Relaxed structures from a DFT study of the N vacancy at the threading mixed (a+c) dislocation in GaN (P63mc)

They can include metastable forms and reference structures, such as a clean host or a free molecule. Learned potentials proposed many of the starting structures, and made any amorphous part.

The defect in the dipole's cell (Ga336N335, net moment 1 μB), relaxed in r2SCAN:
671
Lattice="19.2073 -19.3712 2.4399 18.9034 19.3712 -3.2153 0 0 10.3674" pbc="T T T"
N 16.951 12.016 -1.856
N 21.708 9.214 -1.769
N 23.341 11.99 -1.781
N 20.172 11.987 -1.742
N 15.556 14.871 -1.747
Ga 13.661 10.195 -1.6
N 18.774 14.772 -1.616
N 21.947 14.759 -1.613
Ga 28.039 7.439 -1.496
Ga 26.449 10.155 -1.362
N 20.663 17.538 -1.391
N 17.498 17.59 -1.355
Ga 16.883 10.132 -1.282
Ga 15.326 12.958 -1.319
Ga 24.912 7.415 -1.194
Ga 23.299 10.152 -1.171
Ga 24.942 12.91 -1.174
Ga 26.624 4.7 -1.117
Ga 18.541 7.359 -1.146
Ga 21.755 7.386 -1.083
Ga 20.112 10.133 -1.142
Ga 18.579 12.898 -1.103
Ga 21.781 12.902 -1.072
Ga 20.332 4.616 -0.917
Ga 23.512 4.641 -0.937
Ga 17.249 15.714 -0.914
Ga 20.401 15.674 -0.899
Ga 28.612 2.057 -0.777
Ga 25.466 1.9 -0.696
Ga 19.134 18.464 -0.653
Ga 19.139 1.826 -0.632
Ga 22.301 1.863 -0.639
Ga 35.393 1.029 -0.542
Ga 32.212 1.247 -0.543
Ga 27.358 -0.831 -0.354
Ga 30.34 -0.569 -0.436
Ga 24.211 -0.896 -0.341
N 7.083 4.636 -0.286
N 32.57 4.78 -0.346
Ga 12.854 0.542 -0.132
Ga 34.171 3.789 -0.07
N 10.357 4.576 -0.126
N 8.855 7.385 -0.091
Ga 9.892 0.842 0.03
Ga 6.749 0.912 0.048
N 10.508 10.186 0.032
Ga 29.455 -3.587 0.1
Ga 3.592 0.922 0.075
N 12.117 7.328 0.188
Ga 16.782 -3.799 0.312
Ga 5.453 3.695 0.269
Ga 8.662 3.666 0.325
N 29.552 4.792 0.285
N 13.718 4.416 0.388
Ga 7.208 6.465 0.439
N 27.977 7.463 0.444
N 13.714 10.199 0.376
Ga 31.238 -6.238 0.542
Ga 11.931 3.581 0.547
Ga 10.428 6.417 0.615
N 15.325 7.299 0.573
N 26.404 10.178 0.582
N 12.2 -4.778 0.728
Ga 31.188 4.09 0.742
N 16.912 10.14 0.686
N 15.375 13 0.656
Ga 15.39 -6.589 0.834
N 26.598 4.678 0.826
N 18.562 7.341 0.818
N 24.892 7.411 0.752
Ga 12.075 9.215 0.818
N 20.113 10.138 0.816
N 23.278 10.163 0.78
N 24.896 12.943 0.775
N 10.639 -7.445 0.891
N 17.126 4.513 0.918
Ga 29.601 6.6 0.9
N 21.759 7.374 0.872
N 18.574 12.924 0.857
N 21.753 12.928 0.882
N 20.361 4.585 1.043
N 23.525 4.617 1.015
Ga 13.671 6.299 0.996
Ga 13.674 12.085 1.004
N 17.146 15.732 1.038
Ga 13.837 -9.274 1.081
Ga 28.014 9.267 1.071
N 20.341 15.708 1.055
N 7.551 -7.395 1.245
Ga 13.841 -4.064 1.186
N 33.577 -1.56 1.176
N 28.665 1.992 1.174
Ga 15.264 9.193 1.167
Ga 12.271 -6.588 1.339
N 9.23 -4.672 1.273
N 16.011 1.64 1.344
N 19.167 1.783 1.328
N 22.334 1.832 1.319
N 25.504 1.864 1.264
Ga 26.5 6.522 1.324
Ga 24.877 9.243 1.349
N 19.065 18.499 1.297
N 35.397 1.06 1.414
N 32.259 1.321 1.395
Ga 28.195 3.82 1.421
Ga 16.945 6.411 1.393
Ga 18.5 9.209 1.403
Ga 16.921 11.995 1.359
Ga 10.688 -9.246 1.509
N 6.172 -4.614 1.508
Ga 33.447 -3.408 1.5
N 30.331 -0.557 1.485
Ga 20.184 6.454 1.546
Ga 23.368 6.474 1.523
Ga 21.713 9.224 1.461
Ga 20.158 11.977 1.485
Ga 23.342 11.988 1.453
Ga 15.45 14.799 1.518
N 11.207 -1.99 1.563
N 21.074 -0.965 1.649
N 24.237 -0.929 1.613
N 27.382 -0.871 1.596
Ga 15.606 3.514 1.577
Ga 18.725 14.744 1.609
Ga 21.919 14.743 1.618
N 8.071 -1.854 1.69
N 14.763 -1.366 1.699
N 17.898 -1.056 1.715
Ga 18.807 3.656 1.737
Ga 25.137 3.722 1.685
Ga 9.164 -6.51 1.787
N 4.917 -1.835 1.778
N 12.835 0.569 1.798
Ga 21.995 3.696 1.765
Ga 20.628 17.514 1.837
Ga 10.833 -3.826 1.853
N 23.01 -3.714 1.918
N 26.211 -3.679 1.937
Ga 35.236 -0.794 1.896
N 34.144 3.866 1.862
Ga 17.462 17.539 1.87
N 19.858 -3.751 2.007
Ga 32.128 -0.571 2.02
N 3.612 0.943 2.03
N 6.77 0.937 2.002
N 9.906 0.88 1.981
Ga 23.97 0.944 2.035
Ga 27.164 1.014 1.986
N 23.077 -14.726 2.132
N 24.795 -6.467 2.131
Ga 7.777 -3.712 2.143
N 29.503 -3.597 2.077
Ga 17.669 0.832 2.096
Ga 20.804 0.91 2.068
Ga 30.372 1.476 2.068
N 19.912 -14.714 2.216
N 24.823 -11.976 2.239
N 23.257 -9.231 2.242
N 21.606 -6.491 2.171
N 28.03 -6.418 2.242
N 16.761 -3.883 2.248
Ga 14.656 0.579 2.243
Ga 33.863 2.02 2.196
N 5.473 3.716 2.226
N 21.628 -11.981 2.272
N 26.471 -9.211 2.279
Ga 4.651 -3.694 2.273
Ga 25.874 -1.801 2.348
Ga 29.054 -1.705 2.329
N 8.691 3.697 2.288
N 16.786 -14.659 2.422
N 18.471 -11.971 2.447
N 20.083 -9.25 2.356
N 18.461 -6.54 2.366
Ga 19.548 -1.884 2.427
Ga 22.708 -1.843 2.364
Ga 12.882 -1.399 2.403
Ga 9.716 -1.004 2.388
N 7.223 6.476 2.398
N 31.321 -6.303 2.535
Ga 16.389 -2.035 2.527
Ga 3.378 -0.921 2.518
Ga 6.539 -0.931 2.463
N 11.966 3.598 2.505
Ga 19.644 -18.436 2.574
N 16.928 -9.259 2.625
Ga 24.643 -4.592 2.629
N 31.066 3.745 2.553
N 10.463 6.429 2.582
Ga 21.489 -15.678 2.747
Ga 21.474 -4.626 2.67
Ga 27.891 -4.52 2.711
Ga 11.57 1.703 2.709
Ga 5.229 1.85 2.724
Ga 8.397 1.818 2.726
N 15.331 -11.939 2.771
Ga 23.222 -7.376 2.819
Ga 26.423 -7.339 2.848
N 15.331 -6.562 2.773
Ga 18.377 -4.685 2.85
Ga 2.071 1.853 2.766
N 29.542 6.528 2.838
N 12.113 9.199 2.792
Ga 18.355 -15.656 2.879
Ga 23.223 -12.908 2.853
Ga 21.689 -10.154 2.932
Ga 24.864 -10.131 2.888
Ga 20.077 -7.412 2.942
Ga 7.103 4.609 2.937
Ga 32.669 4.68 2.906
Ga 20.064 -12.913 2.957
Ga 28.073 -10.121 2.992
N 13.78 -9.244 3.021
Ga 29.665 -7.285 3.032
N 13.721 -3.781 3.003
N 13.736 6.304 2.974
N 27.966 9.234 3.012
N 13.71 12.09 2.981
Ga 18.545 -10.163 3.124
Ga 10.364 4.535 3.087
Ga 8.841 7.366 3.126
N 15.3 9.188 3.14
Ga 16.937 -12.883 3.202
N 12.199 -11.901 3.217
Ga 16.96 -7.441 3.235
Ga 31.21 -4.448 3.194
Ga 10.46 10.167 3.245
N 12.208 -6.531 3.278
Ga 15.311 -4.723 3.327
N 33.114 -3.538 3.341
N 26.446 6.475 3.268
N 24.849 9.225 3.296
N 16.943 12.018 3.331
N 10.631 -9.213 3.45
N 28.1 3.723 3.362
N 16.973 6.389 3.36
Ga 12.078 7.307 3.398
N 18.515 9.208 3.366
N 21.707 9.215 3.415
N 20.17 11.989 3.443
N 23.339 11.991 3.403
Ga 15.408 -10.144 3.459
N 15.539 3.525 3.514
Ga 29.694 4.734 3.531
N 20.174 6.432 3.504
N 23.335 6.443 3.474
N 15.505 14.889 3.485
Ga 13.828 -12.802 3.618
N 25.07 3.671 3.632
Ga 13.758 4.427 3.626
Ga 13.663 10.193 3.586
N 18.758 14.775 3.567
N 21.94 14.76 3.571
Ga 13.834 -7.448 3.675
N 9.102 -6.468 3.73
N 18.764 3.625 3.696
N 21.944 3.655 3.719
Ga 28.038 7.44 3.688
N 10.735 -3.741 3.788
N 35.116 -0.823 3.831
Ga 15.289 7.307 3.783
Ga 26.448 10.156 3.821
N 20.657 17.538 3.792
N 17.494 17.584 3.823
Ga 12.26 -10.111 3.881
N 32.114 -0.609 3.947
N 27.092 0.961 3.947
Ga 16.881 10.135 3.903
Ga 15.325 12.98 3.884
Ga 12.348 -4.731 3.974
N 17.619 0.791 4.045
N 20.748 0.861 4.022
N 23.904 0.893 3.991
N 30.309 1.324 4.006
Ga 18.54 7.36 4.038
Ga 24.911 7.416 3.99
Ga 20.111 10.135 4.042
Ga 23.298 10.153 4.013
Ga 24.941 12.91 4.01
Ga 10.705 -7.422 4.135
N 7.706 -3.662 4.089
N 33.846 2.081 4.143
Ga 17.08 4.564 4.131
Ga 26.621 4.702 4.068
Ga 21.754 7.387 4.101
Ga 18.574 12.903 4.079
Ga 21.779 12.904 4.112
N 4.591 -3.653 4.224
N 14.618 0.55 4.176
Ga 23.51 4.641 4.247
Ga 17.2 15.708 4.245
N 22.648 -1.893 4.318
N 25.81 -1.853 4.303
N 28.962 -1.778 4.285
N 12.826 -1.325 4.338
N 9.654 -0.952 4.347
Ga 20.331 4.616 4.267
Ga 20.389 15.674 4.281
N 19.493 -1.939 4.382
Ga 33.472 -1.793 4.405
N 6.476 -0.885 4.418
Ga 28.601 2.063 4.41
N 19.655 -18.411 4.53
Ga 7.576 -7.392 4.486
Ga 9.258 -4.695 4.517
N 16.384 -2.115 4.477
N 3.315 -0.881 4.47
Ga 22.299 1.863 4.545
Ga 25.461 1.9 4.487
Ga 19.124 18.46 4.527
N 21.411 -4.67 4.621
N 24.582 -4.633 4.585
Ga 35.353 0.98 4.635
Ga 15.986 1.718 4.566
Ga 19.138 1.826 4.552
N 21.5 -15.659 4.7
Ga 6.162 -4.627 4.744
N 27.793 -4.574 4.672
Ga 30.315 -0.558 4.738
Ga 32.216 1.234 4.652
N 11.505 1.787 4.666
N 2.012 1.889 4.719
N 5.18 1.888 4.678
N 8.354 1.865 4.681
N 18.353 -15.629 4.827
N 23.225 -12.897 4.806
N 24.859 -10.136 4.844
N 23.19 -7.398 4.772
N 26.405 -7.367 4.809
N 18.294 -4.745 4.794
Ga 11.154 -2.073 4.797
Ga 24.204 -0.895 4.842
Ga 27.346 -0.831 4.825
N 32.57 4.775 4.84
N 20.051 -12.9 4.905
N 21.667 -10.157 4.882
N 20.025 -7.436 4.889
Ga 8.038 -1.885 4.917
Ga 14.733 -1.283 4.937
Ga 17.876 -0.994 4.937
Ga 21.047 -0.927 4.876
N 7.081 4.632 4.898
N 28.081 -10.141 4.956
N 29.653 -7.355 5.001
N 30.974 -4.541 5.048
Ga 4.885 -1.856 5.007
N 16.904 -12.863 5.143
N 18.506 -10.166 5.069
Ga 22.974 -3.682 5.146
Ga 12.853 0.541 5.052
Ga 34.171 3.781 5.113
N 10.357 4.575 5.058
N 8.85 7.376 5.092
N 16.887 -7.475 5.178
Ga 19.841 -3.712 5.24
Ga 26.146 -3.649 5.155
Ga 9.891 0.842 5.214
Ga 6.746 0.911 5.231
N 10.493 10.167 5.217
Ga 18.132 -17.482 5.307
N 15.191 -4.816 5.264
Ga 29.356 -3.592 5.308
Ga 3.585 0.92 5.259
Ga 23.113 -14.752 5.363
N 15.349 -10.166 5.4
Ga 21.604 -6.466 5.403
Ga 24.773 -6.442 5.358
N 12.117 7.327 5.372
Ga 19.965 -14.748 5.454
Ga 21.658 -11.991 5.506
Ga 24.833 -11.985 5.465
Ga 23.262 -9.222 5.472
Ga 26.456 -9.207 5.5
Ga 27.988 -6.402 5.454
Ga 16.781 -3.8 5.496
Ga 5.45 3.693 5.453
Ga 8.661 3.665 5.509
N 29.552 4.788 5.47
N 13.757 -12.852 5.558
Ga 20.109 -9.241 5.593
N 13.758 -7.485 5.615
Ga 18.482 -6.512 5.607
N 13.719 4.416 5.573
Ga 7.204 6.46 5.623
N 27.977 7.462 5.628
N 13.715 10.206 5.561
Ga 16.861 -14.703 5.664
Ga 18.523 -11.986 5.686
Ga 11.931 3.581 5.731
N 12.197 -10.144 5.821
Ga 31.196 -6.327 5.76
Ga 10.428 6.416 5.799
N 15.325 7.303 5.757
N 26.404 10.177 5.766
Ga 16.976 -9.269 5.867
N 12.199 -4.778 5.911
Ga 31.186 4.08 5.926
N 24.892 7.41 5.936
N 16.906 10.157 5.871
N 15.359 13.055 5.861
Ga 15.395 -11.975 6.013
Ga 15.389 -6.589 6.018
N 26.6 4.676 6.011
N 18.559 7.346 6.002
Ga 12.074 9.216 6
N 20.113 10.14 5.999
N 23.278 10.163 5.963
N 18.575 12.93 6.04
N 24.897 12.942 5.959
N 10.639 -7.444 6.074
N 17.126 4.515 6.102
Ga 29.601 6.597 6.083
N 21.758 7.375 6.055
N 21.754 12.927 6.066
N 20.36 4.586 6.227
N 23.524 4.618 6.199
Ga 13.671 6.301 6.179
Ga 13.658 12.1 6.189
N 20.36 15.712 6.237
N 17.215 15.769 6.209
Ga 13.837 -9.273 6.264
Ga 28.015 9.266 6.254
N 7.55 -7.394 6.428
Ga 13.84 -4.064 6.37
N 33.537 -1.723 6.385
N 25.5 1.864 6.447
N 28.661 1.986 6.362
Ga 15.262 9.199 6.35
Ga 12.266 -11.939 6.461
Ga 12.271 -6.588 6.523
N 9.229 -4.672 6.457
N 16.01 1.641 6.528
N 19.166 1.784 6.512
N 22.332 1.832 6.502
Ga 26.5 6.521 6.508
Ga 24.877 9.242 6.533
Ga 16.913 12.019 6.544
N 19.096 18.512 6.481
N 35.379 1.037 6.587
N 32.262 1.29 6.589
Ga 28.196 3.815 6.608
Ga 16.944 6.413 6.577
Ga 18.497 9.216 6.586
Ga 21.712 9.224 6.644
Ga 23.343 11.986 6.636
Ga 10.687 -9.246 6.692
N 6.17 -4.613 6.691
N 11.206 -1.989 6.747
N 30.317 -0.567 6.663
Ga 20.182 6.456 6.73
Ga 23.367 6.475 6.707
Ga 20.157 11.977 6.667
Ga 15.494 14.934 6.651
N 21.071 -0.965 6.833
N 24.231 -0.929 6.797
N 27.368 -0.869 6.777
Ga 15.605 3.516 6.76
Ga 18.751 14.746 6.789
Ga 21.929 14.742 6.8
Ga 33.224 -3.574 6.915
N 8.069 -1.854 6.874
N 14.762 -1.365 6.883
N 17.896 -1.056 6.898
Ga 18.807 3.657 6.921
Ga 21.994 3.697 6.949
Ga 25.136 3.723 6.869
Ga 9.163 -6.509 6.971
Ga 10.832 -3.825 7.036
N 4.914 -1.834 6.961
Ga 35.19 -0.84 7.019
N 12.835 0.57 6.982
N 34.144 3.855 7.047
Ga 20.646 17.516 7.02
Ga 17.507 17.558 7.048
N 23 -3.714 7.102
N 26.184 -3.681 7.118
N 19.854 -3.751 7.191
Ga 32.13 -0.63 7.157
N 3.609 0.943 7.213
N 6.769 0.938 7.185
N 9.905 0.881 7.165
Ga 23.967 0.944 7.22
Ga 27.157 1.015 7.171
Ga 30.372 1.437 7.242
N 18.061 -17.455 7.255
N 23.073 -14.729 7.316
N 24.787 -6.469 7.315
Ga 7.775 -3.712 7.327
N 29.396 -3.587 7.264
Ga 17.668 0.832 7.279
Ga 20.803 0.91 7.252
N 19.905 -14.721 7.402
N 24.82 -11.98 7.422
N 23.253 -9.234 7.426
N 21.603 -6.491 7.355
N 28.014 -6.424 7.423
N 16.759 -3.884 7.432
Ga 14.656 0.579 7.426
Ga 33.861 2.005 7.378
N 5.473 3.717 7.41
N 21.625 -11.985 7.457
N 20.081 -9.251 7.54
N 26.466 -9.218 7.462
Ga 4.647 -3.694 7.456
Ga 22.703 -1.843 7.548
Ga 25.865 -1.802 7.533
Ga 29.032 -1.691 7.522
N 8.691 3.698 7.471
N 16.784 -14.661 7.606
N 18.469 -11.972 7.631
N 18.46 -6.541 7.55
Ga 19.546 -1.884 7.611
Ga 12.881 -1.398 7.586
Ga 9.715 -1.003 7.571
Ga 6.538 -0.931 7.646
N 7.225 6.48 7.582
N 31.262 -6.381 7.726
Ga 16.388 -2.036 7.711
Ga 3.374 -0.922 7.7
N 11.965 3.599 7.689
N 31.071 3.744 7.738
Ga 19.629 -18.446 7.759
N 16.928 -9.26 7.809
Ga 24.627 -4.595 7.815
N 10.464 6.431 7.765
Ga 21.484 -15.682 7.931
Ga 21.468 -4.627 7.855
Ga 27.838 -4.532 7.911
Ga 11.57 1.704 7.893
Ga 8.396 1.819 7.909
Ga 2.067 1.852 7.949
Ga 5.228 1.851 7.908
Ga 23.22 -12.911 8.037
N 15.331 -11.941 7.955
Ga 23.217 -7.379 8.003
Ga 26.412 -7.346 8.03
N 15.33 -6.563 7.956
Ga 18.375 -4.686 8.034
N 29.543 6.528 8.021
N 12.114 9.203 7.973
Ga 18.345 -15.67 8.062
Ga 20.061 -12.917 8.141
Ga 21.686 -10.157 8.116
Ga 24.86 -10.135 8.072
Ga 20.074 -7.414 8.126
Ga 31.098 -4.454 8.138
Ga 7.104 4.611 8.121
Ga 32.672 4.679 8.085
Ga 28.065 -10.133 8.178
N 13.78 -9.245 8.204
Ga 29.632 -7.316 8.234
N 13.721 -3.781 8.187
N 13.735 6.306 8.158
N 27.967 9.234 8.195
N 13.714 12.095 8.165
Ga 18.544 -10.164 8.308
Ga 10.364 4.536 8.271
Ga 8.844 7.374 8.311
N 15.3 9.19 8.324
Ga 16.936 -12.886 8.386
N 12.199 -11.903 8.401
Ga 16.959 -7.443 8.419
Ga 10.472 10.188 8.432
N 12.208 -6.532 8.462
Ga 15.311 -4.723 8.511
N 28.106 3.719 8.548
N 16.973 6.39 8.544
N 26.448 6.474 8.452
N 18.517 9.207 8.548
N 24.85 9.224 8.48
Ga 15.407 -10.146 8.643
N 10.632 -9.214 8.634
Ga 12.078 7.31 8.581
N 15.539 3.526 8.697
Ga 29.699 4.734 8.713
N 20.175 6.431 8.688
N 23.336 6.443 8.658
Ga 13.828 -12.805 8.802
N 25.073 3.67 8.816
Ga 13.757 4.428 8.809
Ga 13.834 -7.449 8.859
N 9.103 -6.468 8.914
N 18.765 3.625 8.879
N 21.945 3.654 8.903
N 10.736 -3.741 8.971
N 35.212 -0.746 8.974
Ga 15.289 7.308 8.966
Ga 12.26 -10.113 9.065
N 32.131 -0.642 9.093
N 27.099 0.96 9.132
Ga 12.349 -4.732 9.157
N 17.62 0.791 9.229
N 20.75 0.861 9.206
N 23.908 0.893 9.176
N 30.323 1.304 9.185
Ga 10.705 -7.423 9.319
N 7.709 -3.662 9.272
N 33.853 2.08 9.329
Ga 17.08 4.564 9.314
N 4.598 -3.653 9.406
N 14.619 0.55 9.36
N 22.654 -1.893 9.502
N 25.822 -1.852 9.488
N 28.98 -1.768 9.475
N 12.827 -1.324 9.522
N 9.656 -0.951 9.53
N 19.495 -1.939 9.566
Ga 33.627 -1.568 9.633
N 6.48 -0.884 9.601
N 19.651 -18.415 9.713
Ga 7.577 -7.393 9.669
Ga 9.26 -4.696 9.701
N 16.385 -2.115 9.661
N 3.327 -0.878 9.653
Ga 15.987 1.718 9.75
N 21.417 -4.668 9.806
N 24.599 -4.628 9.773
N 21.499 -15.66 9.883
Ga 6.166 -4.628 9.927
N 27.839 -4.564 9.875
N 11.506 1.787 9.85
N 2.023 1.895 9.901
N 5.185 1.89 9.862
N 8.356 1.866 9.865
N 18.348 -15.638 10.009
N 23.225 -12.896 9.99
N 24.862 -10.133 10.029
N 23.194 -7.396 9.957
N 26.413 -7.361 9.993
N 18.297 -4.744 9.978
Ga 11.156 -2.074 9.981
N 20.05 -12.903 10.089
N 21.668 -10.157 10.066
N 28.089 -10.129 10.143
N 20.027 -7.435 10.073
N 31.142 -4.437 10.084
Ga 8.041 -1.886 10.101
Ga 14.734 -1.282 10.121
Ga 17.878 -0.994 10.12
Ga 21.05 -0.927 10.06
N 29.674 -7.319 10.204
Ga 4.893 -1.856 10.19
N 16.905 -12.867 10.327
N 18.506 -10.167 10.252
Ga 22.984 -3.682 10.331
Ga 26.172 -3.646 10.345
N 16.889 -7.475 10.361
N 15.192 -4.815 10.448
Ga 19.845 -3.711 10.424
Ga 18.119 -17.496 10.479
Ga 23.112 -14.752 10.546
Ga 24.779 -6.441 10.542
Ga 19.961 -14.752 10.635
Ga 24.834 -11.983 10.649
N 15.35 -10.166 10.584
Ga 21.607 -6.465 10.587
Ga 27.995 -6.393 10.645
N 13.76 -12.852 10.741
Ga 21.658 -11.992 10.69
Ga 23.264 -9.22 10.656
Ga 26.459 -9.202 10.685
Ga 16.86 -14.709 10.846
Ga 20.11 -9.241 10.777
N 13.758 -7.485 10.799
Ga 18.483 -6.512 10.791
Ga 18.523 -11.988 10.87
N 12.198 -10.145 11.005
Ga 16.977 -9.269 11.05
Ga 15.396 -11.976 11.197
Ga 12.268 -11.939 11.644
N 18.085 -17.433 12.433
